Relaxed structures from a DFT study of these cases:
- an O vacancy with added 2 H near the interface of amorphous HfO2 on amorphous In3GaZn2O8
- an O vacancy near the interface of amorphous HfO2 on amorphous In3GaZn2O8

They can include metastable forms and reference structures, such as a clean host or a free molecule. Learned potentials proposed many of the starting structures, and made any amorphous part.

A periodic cell (Ga10H2Hf40In30O159Zn20, charge +4), relaxed in r2SCAN:
261
Lattice="11 0 0 0 11 0 0 0 26.6804" pbc="T T T"
In 1.697 9.192 0.191
H 10.951 0.156 0.299
O 4.376 5.689 0.251
H 5.611 0.114 0.451
O 4.67 0.166 0.702
Ga 0.876 4.117 0.744
O 3.473 8.267 0.651
In 9.466 2.173 1.026
O 10.507 5.422 0.967
O 0.349 7.795 1.073
O 7.471 10.19 1.076
Zn 4.802 2.16 1.209
O 7.009 5.244 1.415
Zn 6.779 7.237 1.442
O 8.73 7.469 1.52
O 0.528 10.386 1.543
In 9.511 9.507 1.709
O 0.441 2.727 1.948
O 1.94 5.07 1.989
In 3.647 6.44 2.015
In 4.575 9.456 2.078
O 9.188 0.566 2.446
In 1.582 1.022 2.384
In 8.856 5.402 2.38
Ga 0.714 6.479 2.375
Zn 7.164 0.439 2.541
O 3.374 2.163 2.522
O 6.303 2.27 2.559
Zn 5.988 4.16 2.591
O 5.314 7.598 2.733
O 9.022 3.333 2.822
O 2.87 10.404 3.006
O 2.125 7.391 3.172
Zn 3.007 3.849 3.418
O 4.576 5.041 3.469
O 5.636 10.631 3.508
O 10.482 6.044 3.675
O 10.238 9.192 3.802
Zn 4.167 0.856 3.87
In 1.427 9.147 3.862
Zn 7.684 2.548 4.046
In 10.917 3.545 4.039
O 0.587 1.345 4.277
O 7.835 5.69 4.253
In 9.831 0.194 4.559
In 5.696 6.643 4.696
In 9.171 7.465 4.694
O 7.221 8.198 4.714
O 1.784 4.018 4.84
O 7.855 0.71 4.872
In 6.549 9.966 5.388
O 3.403 1.353 5.493
O 6.993 3.152 5.736
O 9.703 3.705 5.654
O 3.768 6.964 5.658
Ga 8.014 4.727 5.906
O 1.777 9.251 5.858
In 1.471 1.215 6.288
In 2.564 5.322 6.297
O 4.666 9.752 6.331
O 6.275 5.599 6.38
O 10.608 0.085 6.507
O 9.806 8.03 6.553
Ga 3.323 8.479 6.609
Ga 4.175 0.448 6.943
Zn 5.439 3.629 6.923
In 7.546 1.474 7.046
Zn 0.248 9.207 7.06
O 7.44 10.394 7.204
O 5.486 1.604 7.41
O 3.781 4.286 7.543
O 8.787 5.376 7.465
O 0.939 5.616 7.478
In 10.537 4.038 7.697
O 2.648 0.317 7.91
O 0.814 2.32 7.944
Ga 9.101 7.113 7.962
O 9.057 2.379 8.07
Zn 6.315 6.106 8.213
O 2.847 8.105 8.334
In 10.264 0.627 8.582
O 7.49 7.609 8.745
O 6.306 4.114 8.789
O 0.459 9.82 8.887
Zn 1.431 6.76 9.019
In 6.987 9.702 9.108
O 10.384 7.083 9.282
Zn 2.083 1.99 9.399
Zn 5.378 1.332 9.455
O 7.261 1.249 9.637
In 4.295 4.485 9.613
In 2.596 9.826 9.563
O 4.933 10.402 9.583
O 9.016 10.073 9.724
In 7.995 3.424 9.758
O 10.031 4.289 9.804
O 3.954 2.466 9.891
O 5.261 6.445 9.858
O 2.624 5.687 10.246
Ga 10.477 8.844 10.283
O 10.406 1.242 10.528
O 1.307 8.066 10.717
O 2.298 0.491 10.765
Ga 9.794 5.957 10.785
In 6.997 7.103 11.038
In 3.747 7.236 11.106
In 8.481 0.614 11.224
O 1.638 2.99 11.206
O 7.997 5.3 11.154
O 6.613 9.124 11.168
O 9.152 7.705 11.341
In 10.59 3.072 11.593
O 3.513 9.187 11.626
Ga 5.121 10.152 11.572
Zn 0.736 0.421 11.844
O 8.475 2.725 11.752
In 3.562 1.94 11.949
O 4.061 4.106 12.069
In 2.029 4.821 12.109
O 10.794 9.735 12.095
O 5.443 0.91 12.211
O 10.868 5.282 12.177
O 5.377 6.8 12.554
In 1.354 8.404 12.801
Zn 8.071 4.26 12.88
O 8.048 10.73 13.005
In 9.131 8.839 13.115
O 10.832 1.551 13.163
Ga 5.005 5.121 13.239
O 2.582 6.627 13.205
O 2.648 1.032 13.618
O 5.208 9.877 13.678
O 6.42 4.108 13.764
O 10.719 7.557 13.892
O 1.239 3.966 13.961
O 7.722 7.704 14.034
Zn 5.874 8.073 13.999
Hf 6.398 0.407 14.194
O 9.212 4.653 14.391
Hf 0.001 5.639 14.357
Zn 3.397 10.387 14.372
Zn 9.81 0.743 14.658
Hf 1.202 2.072 14.682
O 2.247 8.802 14.717
O 4.366 5.296 14.996
O 5.236 1.938 15.058
Hf 3.19 6.986 15.306
O 0.545 0.009 15.392
O 8.147 0.318 15.386
Zn 8.313 6.706 15.508
O 10.422 2.435 15.677
Hf 5.868 3.884 15.719
O 4.924 8.002 15.694
O 1.528 5.931 15.81
O 2.498 2.385 16.238
O 5.885 10.757 16.177
O 7.539 2.751 16.33
O 10.034 5.957 16.264
Hf 9.255 3.893 16.378
O 7.062 5.384 16.366
O 3.181 10.688 16.38
Hf 1.367 9.757 16.638
Hf 4.388 1.222 16.791
O 7.695 7.923 17.013
Hf 5.908 8.941 17.22
Hf 7.881 0.878 17.276
O 4.747 3.408 17.35
O 2.585 7.787 17.286
O 10.888 8.261 17.303
O 0.162 4.077 17.588
Hf 0.674 6.377 17.604
O 9.634 10.655 17.657
Hf 2.006 3.246 17.934
O 8.671 4.575 18.225
O 5.995 1.262 18.265
Hf 7.119 5.968 18.33
Hf 9.134 8.771 18.257
O 9.221 1.978 18.393
O 5.367 7.272 18.35
O 7.341 10.046 18.452
O 1.389 10.57 18.538
O 3.397 1.842 18.669
O 2.256 5.135 18.683
O 4.713 9.756 18.767
O 0.854 2.049 19.138
Hf 3.588 8.028 19.119
Hf 10.473 0.472 19.338
Hf 5.256 2.959 19.357
Hf 10.095 3.62 19.402
O 8.414 7.141 19.404
O 6.147 4.716 19.463
O 10.743 5.835 19.488
O 1.539 7.662 19.689
O 10.178 9.306 19.933
Hf 2.628 0.513 20.029
Hf 6.258 10.955 20.067
O 6.829 2.154 20.462
Hf 1.609 5.727 20.575
O 3.756 6.616 20.572
O 4.59 0.993 20.723
O 3.004 9.546 20.733
O 8.797 4.471 20.762
O 9.843 1.964 20.853
O 0.755 0.079 21.031
O 0.602 3.966 20.983
O 8.046 10.777 20.964
O 4.299 3.653 21.054
Hf 9.398 6.353 21.058
Hf 0.833 8.978 21.122
O 2.381 1.851 21.616
O 5.896 9.557 21.657
Hf 7.567 3.329 21.832
O 0.215 6.978 21.86
O 7.974 7.518 21.94
Hf 0.456 2.136 22.007
Hf 4.492 5.462 22.076
O 6.524 5.015 22.365
Hf 7.944 9.454 22.392
O 2.388 5.628 22.462
Hf 4.145 2.161 22.558
Hf 4.098 9.129 22.587
O 10.048 9.319 22.738
O 2.057 8.589 22.841
O 9.107 5.503 23.042
O 4.12 0.078 23.152
O 6.198 2.183 23.167
O 4.888 7.247 23.201
O 8.711 2.827 23.498
O 4.148 4.049 23.545
O 0.439 0.705 23.721
O 0.478 3.269 23.741
Hf 7.363 6.396 23.678
Hf 1.445 6.872 23.729
O 7.252 8.396 24.186
O 8.416 10.855 24.237
O 3.158 1.938 24.508
Hf 9.846 4.288 24.528
Hf 10.433 10.129 24.464
Hf 7.418 1.643 24.619
O 4.007 9.161 24.763
O 0.073 5.918 24.927
O 5.917 5.694 24.999
O 2.89 6.277 24.985
Hf 3.993 0.149 25.165
Hf 1.146 1.917 25.227
O 0.579 8.495 25.15
O 6.111 0.204 25.343
Hf 3.849 4.264 25.5
O 8.535 5.775 25.511
Hf 4.604 7.277 25.474
Hf 7.301 9.579 25.837
O 2.157 0.142 26.071
O 9.295 9.035 26.062
O 10.523 0.663 26.223
O 8.013 2.742 26.192
O 10.66 3.22 26.155
O 5.262 3.074 26.289
O 2.196 3.464 26.312
Zn 6.846 4.48 26.32
Hf 10.064 7.061 26.316
O 6.063 8.209 26.612

A periodic cell (Ga10H2Hf40In30O159Zn20, charge +4), relaxed in r2SCAN:
261
Lattice="11 0 0 0 11 0 0 0 26.6804" pbc="T T T"
O 4.406 5.606 0.24
In 1.718 9.197 0.189
H 10.893 0.205 0.266
O 4.297 0.003 0.617
O 3.435 8.15 0.607
Ga 0.805 4.105 0.735
In 9.387 2.187 1.012
O 10.496 5.444 0.967
O 0.357 7.83 1.112
O 7.505 10.062 1.137
Zn 4.718 1.716 1.355
O 7.011 5.298 1.419
O 0.505 10.462 1.409
Zn 6.816 7.342 1.52
O 8.76 7.469 1.533
In 9.551 9.505 1.709
O 0.381 2.707 1.919
O 1.926 5.037 1.958
In 3.644 6.403 1.991
In 4.546 9.455 1.984
Zn 5.881 4.089 2.344
O 9.169 0.569 2.438
In 1.51 0.991 2.436
O 6.314 2.225 2.443
In 8.847 5.415 2.405
Ga 0.715 6.456 2.368
Zn 7.136 0.374 2.502
O 3.297 2.093 2.622
O 5.279 7.608 2.723
O 8.972 3.341 2.816
O 2.784 10.325 3.047
O 2.136 7.314 3.198
Zn 3 3.832 3.416
O 4.593 4.996 3.401
O 5.575 10.62 3.481
O 10.488 6.041 3.682
O 10.277 9.203 3.808
Zn 4.044 0.71 3.953
Zn 7.584 2.534 3.992
In 10.891 3.55 4.034
In 1.452 9.032 3.973
O 0.534 1.373 4.306
O 7.855 5.72 4.278
In 9.797 0.195 4.562
In 5.696 6.611 4.661
In 9.162 7.479 4.69
O 7.206 8.21 4.671
O 1.766 4.027 4.827
O 7.815 0.699 4.85
In 6.514 9.961 5.37
O 3.362 1.335 5.553
O 6.982 3.145 5.711
O 9.703 3.722 5.666
O 3.778 6.949 5.672
Ga 8.012 4.716 5.902
O 1.781 9.187 5.954
In 1.435 1.212 6.319
In 2.549 5.311 6.29
O 6.262 5.585 6.367
O 4.648 9.754 6.351
O 10.587 0.067 6.515
O 9.786 8.022 6.557
Ga 3.353 8.44 6.671
Zn 5.429 3.625 6.909
Ga 4.155 0.439 7
In 7.532 1.469 7.019
Zn 0.216 9.195 7.094
O 7.422 10.389 7.189
O 5.478 1.603 7.415
O 3.768 4.272 7.536
O 8.758 5.363 7.482
O 0.933 5.617 7.483
In 10.524 4.041 7.702
O 2.62 0.315 7.953
O 0.789 2.318 7.968
Ga 9.085 7.101 7.966
O 9.038 2.37 8.06
Zn 6.316 6.091 8.203
O 2.891 8.08 8.403
In 10.236 0.622 8.594
O 7.475 7.607 8.743
O 6.298 4.099 8.782
O 0.446 9.817 8.909
Zn 1.422 6.75 9.03
In 6.976 9.705 9.1
O 10.372 7.077 9.282
Zn 2.067 1.981 9.418
Zn 5.381 1.344 9.468
O 7.259 1.243 9.647
In 4.287 4.475 9.603
In 2.577 9.825 9.587
O 4.927 10.411 9.579
O 9.002 10.068 9.727
In 7.987 3.416 9.757
O 10.024 4.281 9.807
O 3.943 2.46 9.898
O 5.263 6.426 9.85
O 2.62 5.676 10.247
Ga 10.464 8.837 10.294
O 10.396 1.236 10.539
O 1.294 8.054 10.727
O 2.291 0.488 10.794
Ga 9.787 5.951 10.788
In 6.99 7.1 11.033
In 3.746 7.239 11.071
In 8.47 0.609 11.235
O 1.631 2.989 11.214
O 7.99 5.296 11.153
O 6.601 9.12 11.16
O 9.145 7.7 11.344
In 10.583 3.069 11.601
O 3.509 9.181 11.626
Ga 5.115 10.152 11.572
O 8.468 2.723 11.758
Zn 0.722 0.417 11.856
In 3.559 1.941 11.959
O 4.057 4.1 12.077
In 2.029 4.821 12.114
O 10.786 9.729 12.103
O 5.441 0.909 12.214
O 10.864 5.28 12.179
O 5.363 6.802 12.544
In 1.355 8.4 12.807
Zn 8.07 4.262 12.882
O 8.039 10.717 13.011
In 9.126 8.831 13.122
O 10.831 1.551 13.175
Ga 5.002 5.124 13.237
O 2.571 6.622 13.217
O 2.656 1.037 13.635
O 5.205 9.876 13.678
O 6.419 4.117 13.767
O 10.716 7.557 13.898
O 1.24 3.965 13.965
O 7.715 7.689 14.029
Zn 5.869 8.069 13.992
Hf 6.398 0.405 14.197
O 9.214 4.652 14.393
Hf 0.004 5.64 14.357
Zn 3.4 10.387 14.379
Zn 9.817 0.742 14.671
Hf 1.208 2.075 14.689
O 2.249 8.805 14.722
O 4.368 5.298 14.998
O 5.241 1.941 15.062
Hf 3.194 6.988 15.307
O 0.551 0.012 15.402
O 8.151 0.321 15.39
Zn 8.314 6.705 15.51
O 10.428 2.436 15.685
Hf 5.868 3.889 15.72
O 4.929 8.004 15.696
O 1.534 5.931 15.809
O 2.502 2.388 16.249
O 5.888 10.758 16.176
O 7.543 2.756 16.332
O 10.04 5.958 16.265
Hf 9.261 3.893 16.378
O 7.061 5.388 16.371
O 3.189 10.69 16.388
Hf 1.375 9.761 16.646
Hf 4.395 1.225 16.794
O 7.706 7.935 17.005
Hf 5.917 8.944 17.218
Hf 7.889 0.886 17.278
O 2.592 7.788 17.293
O 10.898 8.266 17.304
O 4.753 3.411 17.358
O 0.173 4.082 17.591
Hf 0.684 6.383 17.598
O 9.645 10.658 17.666
Hf 2.015 3.251 17.943
O 8.678 4.581 18.225
O 6.002 1.262 18.264
Hf 7.117 5.966 18.334
O 5.378 7.271 18.349
Hf 9.143 8.773 18.258
O 9.238 1.987 18.384
O 7.351 10.05 18.455
O 1.397 10.58 18.545
O 3.407 1.844 18.678
O 2.269 5.142 18.681
O 4.723 9.755 18.771
Hf 3.604 8.03 19.126
O 0.863 2.061 19.16
Hf 10.479 0.478 19.341
Hf 5.264 2.952 19.366
Hf 10.102 3.637 19.397
O 8.412 7.146 19.393
O 6.159 4.71 19.475
O 10.761 5.864 19.48
O 1.566 7.678 19.708
O 10.195 9.285 19.944
Hf 2.65 0.511 20.038
Hf 6.285 10.96 20.075
O 6.854 2.158 20.447
Hf 1.634 5.742 20.572
O 3.78 6.601 20.568
O 4.613 0.993 20.729
O 9.838 1.992 20.845
O 8.82 4.508 20.763
O 3.028 9.555 20.754
O 0.765 0.09 21.029
O 0.612 3.992 20.971
Hf 9.426 6.394 21.038
O 8.088 10.799 20.957
O 4.329 3.636 21.081
Hf 0.853 8.992 21.143
O 2.407 1.843 21.632
O 5.937 9.585 21.669
Hf 7.585 3.349 21.808
O 0.255 6.984 21.871
O 7.998 7.57 21.918
Hf 0.47 2.149 21.972
Hf 4.51 5.449 22.078
O 6.549 5.033 22.349
Hf 8 9.498 22.408
O 2.417 5.616 22.459
Hf 4.163 2.136 22.593
Hf 4.146 9.155 22.609
O 10.108 9.326 22.759
O 2.093 8.605 22.867
O 9.134 5.584 23.014
O 6.242 2.168 23.141
O 4.163 0.087 23.184
O 4.931 7.237 23.197
O 8.739 2.886 23.492
O 4.202 4.033 23.584
Hf 7.371 6.46 23.626
O 0.311 0.798 23.655
O 0.548 3.321 23.702
Hf 1.485 6.881 23.721
O 7.259 8.438 24.19
O 8.459 10.84 24.206
Hf 9.949 4.354 24.424
Hf 10.492 10.136 24.495
Hf 7.482 1.612 24.55
O 3.161 1.95 24.565
O 4.066 9.138 24.771
O 0.144 5.927 24.943
O 5.976 5.707 24.991
O 2.929 6.201 24.97
Hf 3.969 0.128 25.243
Hf 1.093 1.909 25.182
O 0.573 8.436 25.164
O 6.139 0.259 25.346
Hf 3.774 4.251 25.509
O 8.603 5.853 25.463
Hf 4.626 7.254 25.477
O 1.942 10.991 25.727
Hf 7.256 9.615 25.868
O 9.296 9.059 26.047
O 10.528 3.249 26.105
O 10.432 0.722 26.193
O 7.74 2.758 26.22
O 2.101 3.473 26.274
Zn 7.125 4.788 26.269
Hf 10.11 7.112 26.309
H 6.057 2.784 26.457
O 5.076 2.907 26.493
O 6.063 8.185 26.618

A periodic cell (Ga10H2Hf40In30O159Zn20, charge +4), relaxed in HSE06:
261
Lattice="11 0 0 0 11 0 0 0 26.6804" pbc="T T T"
O 4.39 5.642 0.238
In 1.701 9.209 0.187
H 10.891 0.214 0.257
O 4.344 0.01 0.628
O 3.423 8.186 0.613
Ga 0.797 4.114 0.736
In 9.389 2.204 1.021
O 10.489 5.453 0.967
O 0.355 7.838 1.1
O 7.524 10.074 1.132
Zn 4.71 1.729 1.373
O 7.026 5.316 1.423
O 0.493 10.467 1.417
Zn 6.811 7.359 1.517
O 8.762 7.489 1.528
In 9.547 9.523 1.707
O 0.387 2.717 1.926
O 1.923 5.064 1.937
In 3.641 6.431 1.987
In 4.517 9.472 2.003
Zn 5.886 4.106 2.331
O 9.162 0.593 2.435
In 1.49 0.995 2.444
In 8.853 5.432 2.412
Ga 0.709 6.47 2.358
Zn 7.12 0.374 2.501
O 6.313 2.239 2.463
O 3.277 2.089 2.632
O 5.268 7.631 2.724
O 8.988 3.362 2.816
O 2.758 10.334 3.049
O 2.128 7.339 3.176
Zn 2.991 3.857 3.382
O 4.59 5.019 3.378
O 5.558 10.626 3.495
O 10.475 6.092 3.668
O 10.264 9.221 3.807
Zn 4.016 0.714 3.968
Zn 7.599 2.529 3.992
In 10.897 3.539 4.044
In 1.432 9.035 3.962
O 0.525 1.372 4.316
O 7.864 5.732 4.28
In 9.794 0.2 4.56
In 5.682 6.615 4.664
In 9.146 7.493 4.687
O 7.189 8.209 4.692
O 1.761 4.077 4.792
O 7.82 0.685 4.85
In 6.502 9.96 5.373
O 3.335 1.303 5.583
O 7.002 3.141 5.715
O 9.716 3.737 5.662
O 3.764 6.94 5.677
Ga 8.016 4.718 5.895
O 1.767 9.184 5.932
In 1.425 1.154 6.342
In 2.541 5.3 6.293
O 6.266 5.585 6.35
O 4.64 9.746 6.347
O 10.576 0.053 6.511
O 9.784 7.99 6.552
Ga 3.336 8.441 6.658
Zn 5.442 3.623 6.918
Ga 4.155 0.42 7.023
In 7.525 1.465 7.016
Zn 0.203 9.182 7.085
O 7.395 10.396 7.19
O 5.476 1.598 7.405
O 3.784 4.298 7.531
O 8.758 5.342 7.481
O 0.943 5.573 7.504
In 10.522 4.015 7.7
O 2.622 0.281 7.973
O 0.786 2.29 7.961
O 9.042 2.341 8.043
Ga 9.093 7.072 7.965
Zn 6.319 6.076 8.196
O 2.858 8.088 8.381
In 10.223 0.61 8.597
O 7.482 7.591 8.731
O 6.301 4.098 8.792
O 0.417 9.807 8.905
Zn 1.431 6.734 9.04
In 6.984 9.675 9.092
O 10.37 7.06 9.288
Zn 2.072 1.956 9.419
Zn 5.394 1.349 9.465
In 4.282 4.474 9.591
In 2.546 9.793 9.6
O 4.979 10.417 9.56
O 7.272 1.301 9.672
O 8.983 10.074 9.732
In 7.992 3.412 9.755
O 10.012 4.263 9.799
O 3.946 2.466 9.898
O 5.258 6.41 9.854
O 2.636 5.678 10.271
Ga 10.451 8.829 10.296
O 10.389 1.22 10.538
O 1.277 8.067 10.73
O 2.294 0.466 10.794
Ga 9.786 5.935 10.788
In 6.987 7.076 11.011
In 3.773 7.206 11.119
O 6.596 9.081 11.146
In 8.464 0.621 11.234
O 1.63 2.981 11.208
O 7.996 5.293 11.154
O 9.141 7.69 11.336
Ga 5.128 10.14 11.541
In 10.592 3.053 11.584
O 3.535 9.159 11.57
O 8.494 2.728 11.759
Zn 0.716 0.404 11.856
In 3.56 1.928 11.947
O 4.046 4.081 12.097
In 2.032 4.801 12.115
O 10.78 9.713 12.114
O 5.43 0.89 12.202
O 10.869 5.258 12.17
O 5.389 6.77 12.553
In 1.326 8.36 12.806
Zn 8.068 4.246 12.889
O 8.028 10.707 12.989
In 9.115 8.822 13.101
O 10.849 1.556 13.175
Ga 4.995 5.101 13.25
O 2.596 6.622 13.193
O 2.67 1.042 13.625
O 5.203 9.868 13.668
O 6.416 4.104 13.774
O 10.703 7.527 13.879
O 1.256 3.97 13.963
Zn 5.876 8.065 13.987
O 7.729 7.737 14.076
Hf 6.4 0.391 14.186
O 9.208 4.649 14.405
Hf 10.998 5.617 14.355
Zn 3.398 10.38 14.367
Zn 9.836 0.765 14.69
Hf 1.227 2.074 14.681
O 2.24 8.793 14.704
O 4.375 5.296 15.006
O 5.261 1.929 15.07
Hf 3.197 6.987 15.306
O 0.569 0.022 15.412
O 8.151 0.349 15.372
Zn 8.317 6.704 15.524
O 10.455 2.46 15.678
Hf 5.882 3.881 15.729
O 4.929 7.998 15.696
O 1.531 5.941 15.8
O 2.518 2.382 16.245
O 5.904 10.748 16.177
O 7.55 2.758 16.347
O 10.048 5.947 16.265
Hf 9.267 3.889 16.397
O 7.072 5.378 16.386
O 3.2 10.683 16.377
Hf 1.39 9.756 16.64
Hf 4.404 1.22 16.792
O 7.705 7.918 17.036
Hf 5.918 8.935 17.223
Hf 7.889 0.88 17.272
O 2.596 7.787 17.289
O 10.899 8.262 17.31
O 4.765 3.4 17.358
O 0.182 4.087 17.6
Hf 0.681 6.373 17.594
O 9.633 10.653 17.658
Hf 2.025 3.252 17.933
O 8.694 4.587 18.239
O 6.007 1.254 18.268
Hf 7.129 5.965 18.344
Hf 9.146 8.775 18.269
O 9.262 1.989 18.354
O 5.382 7.264 18.357
O 7.35 10.045 18.454
O 1.409 10.581 18.532
O 3.42 1.85 18.675
O 2.266 5.143 18.677
O 4.725 9.738 18.769
O 0.891 2.058 19.141
Hf 3.606 8.015 19.129
Hf 10.509 0.481 19.312
Hf 5.271 2.942 19.37
Hf 10.113 3.627 19.404
O 8.423 7.145 19.41
O 6.186 4.689 19.477
O 10.767 5.858 19.492
O 1.571 7.676 19.709
O 10.207 9.315 19.935
Hf 2.657 0.516 20.032
Hf 6.276 10.95 20.075
O 6.851 2.155 20.457
Hf 1.628 5.739 20.57
O 3.767 6.581 20.568
O 4.61 0.992 20.729
O 3.028 9.553 20.748
O 9.882 1.956 20.809
O 8.837 4.482 20.786
O 0.789 0.09 21.015
O 0.62 3.978 20.968
Hf 9.425 6.38 21.048
O 8.059 10.793 20.966
O 4.368 3.639 21.104
Hf 0.859 8.994 21.134
O 2.415 1.85 21.628
O 5.923 9.577 21.671
Hf 7.528 3.387 21.809
O 0.253 6.99 21.866
O 8.003 7.569 21.929
Hf 0.479 2.135 21.969
Hf 4.487 5.462 22.104
O 6.531 5.077 22.355
Hf 7.988 9.496 22.407
O 2.398 5.62 22.463
Hf 4.162 2.14 22.602
Hf 4.136 9.171 22.614
O 10.094 9.332 22.755
O 2.084 8.611 22.86
O 9.127 5.591 23.021
O 4.165 0.1 23.197
O 6.232 2.191 23.153
O 4.899 7.256 23.204
O 8.711 2.916 23.478
O 4.188 4.039 23.597
Hf 7.372 6.477 23.636
O 0.338 0.783 23.663
O 0.525 3.304 23.706
Hf 1.475 6.893 23.721
O 7.251 8.454 24.187
O 8.454 10.851 24.205
Hf 9.942 4.357 24.425
Hf 7.485 1.627 24.546
Hf 10.474 10.139 24.486
O 3.168 1.956 24.579
O 4.058 9.155 24.773
O 0.13 5.94 24.936
O 5.967 5.729 24.992
O 2.921 6.214 24.968
Hf 1.099 1.909 25.188
O 0.57 8.454 25.163
Hf 3.978 0.135 25.258
O 6.146 0.277 25.345
Hf 3.762 4.274 25.517
O 8.599 5.857 25.459
Hf 4.616 7.274 25.48
O 1.969 0.021 25.781
Hf 7.256 9.628 25.868
O 9.29 9.061 26.034
O 10.522 3.25 26.113
O 10.441 0.724 26.187
O 7.74 2.76 26.218
O 2.09 3.488 26.269
Zn 7.119 4.807 26.272
Hf 10.102 7.121 26.314
H 6.042 2.8 26.463
O 5.074 2.961 26.54
O 6.064 8.199 26.609
